Relaxed structures: I41/amd Sn(110) on I4/mmm WSi2(001)

4 cells of Sn(110) on 5 of WSi2(001), with [001] along [100]; the film is strained by +0.6% and −3.0% in the plane and +1.2% along its normal. The learned potential PET-MAD placed the film on the substrate, for up to three pairs of terminations. DFT then relaxed up to 6 Å on each side of the interface, with the rest of the substrate held and the rest of the film rigid, and the same atoms of each slab alone.

The interface (Si30Sn24W15), relaxed in r2SCAN+rVV10:
69
Lattice="3.2036 0 0 0 16.018 0 0 0 36" pbc="T T F"
Si 1.607 1.6 6.576
Si 1.607 4.804 6.576
Si 1.607 8.007 6.576
Si 1.607 11.211 6.576
Si 1.607 14.414 6.576
W 0.003 -0.001 7.854
W 0.003 3.203 7.854
W 0.003 6.407 7.854
W 0.003 9.61 7.854
W 0.003 12.814 7.854
Si 1.605 1.6 9.104
Si 1.605 4.804 9.104
Si 1.605 8.007 9.104
Si 1.605 11.211 9.104
Si 1.605 14.415 9.104
Si 0.001 -0.001 10.409
Si 0.001 3.203 10.409
Si 0.001 6.406 10.409
Si 0.001 9.61 10.409
Si 0.001 12.813 10.409
W 1.602 1.602 11.699
W 1.602 4.805 11.699
W 1.602 8.009 11.699
W 1.602 11.213 11.699
W 1.602 14.416 11.699
Si 3.202 0.001 13.022
Si 0 3.205 13.029
Si 0.001 6.405 13.022
Si 0.002 9.606 12.997
Si 0.001 12.821 13.001
Si 1.6 1.604 14.336
Si 1.604 4.81 14.337
Si 1.605 8.017 14.311
Si 1.605 11.215 14.273
Si 1.601 14.409 14.317
W 0.011 9.639 15.536
W 0.001 12.786 15.546
W 0.004 3.205 15.588
W 3.201 6.442 15.636
W 3.197 15.995 15.641
Si 1.605 1.552 16.897
Si 1.604 4.876 16.887
Si 1.606 8.169 16.877
Si 1.611 11.192 16.853
Si 1.59 14.277 16.88
Sn 3.201 15.575 18.732
Sn 3.141 7.021 18.807
Sn 1.475 3.245 18.944
Sn 1.602 11.312 19.428
Sn 0.226 9.202 21.017
Sn 2.731 13.512 21.025
Sn 2.059 5.333 21.139
Sn 0.408 1.326 21.172
Sn 0.014 11.4 23.103
Sn 3.122 3.424 23.192
Sn 1.589 7.41 23.157
Sn 1.567 15.415 23.151
Sn 2.194 1.456 25.239
Sn 0.592 5.46 25.239
Sn 2.194 9.464 25.239
Sn 0.592 13.469 25.239
Sn 1.392 3.458 27.379
Sn 2.994 7.462 27.379
Sn 1.392 11.467 27.379
Sn 2.994 15.471 27.379
Sn 0.6 1.452 29.411
Sn 2.202 5.456 29.411
Sn 0.6 9.461 29.411
Sn 2.202 13.465 29.411

The strained slab of I41/amd Sn(110) alone (Sn24), relaxed in r2SCAN+rVV10:
24
Lattice="3.2036 0 0 0 16.018 0 0 0 24" pbc="T T F"
Sn 1.943 3.112 6.811
Sn 0.343 7.119 6.809
Sn 1.949 11.122 6.812
Sn 0.34 15.126 6.812
Sn 0.396 1.295 8.799
Sn 2 5.301 8.797
Sn 0.4 9.305 8.799
Sn 1.994 13.308 8.802
Sn 0.192 3.391 10.941
Sn 1.792 7.394 10.94
Sn 0.197 11.399 10.941
Sn 1.795 15.406 10.94
Sn 2.083 1.541 13.014
Sn 0.482 5.545 13.014
Sn 2.083 9.55 13.014
Sn 0.482 13.555 13.014
Sn 1.281 3.543 15.154
Sn 2.883 7.548 15.154
Sn 1.281 11.552 15.154
Sn 2.883 15.557 15.154
Sn 0.489 1.537 17.186
Sn 2.091 5.542 17.186
Sn 0.489 9.546 17.186
Sn 2.091 13.551 17.186
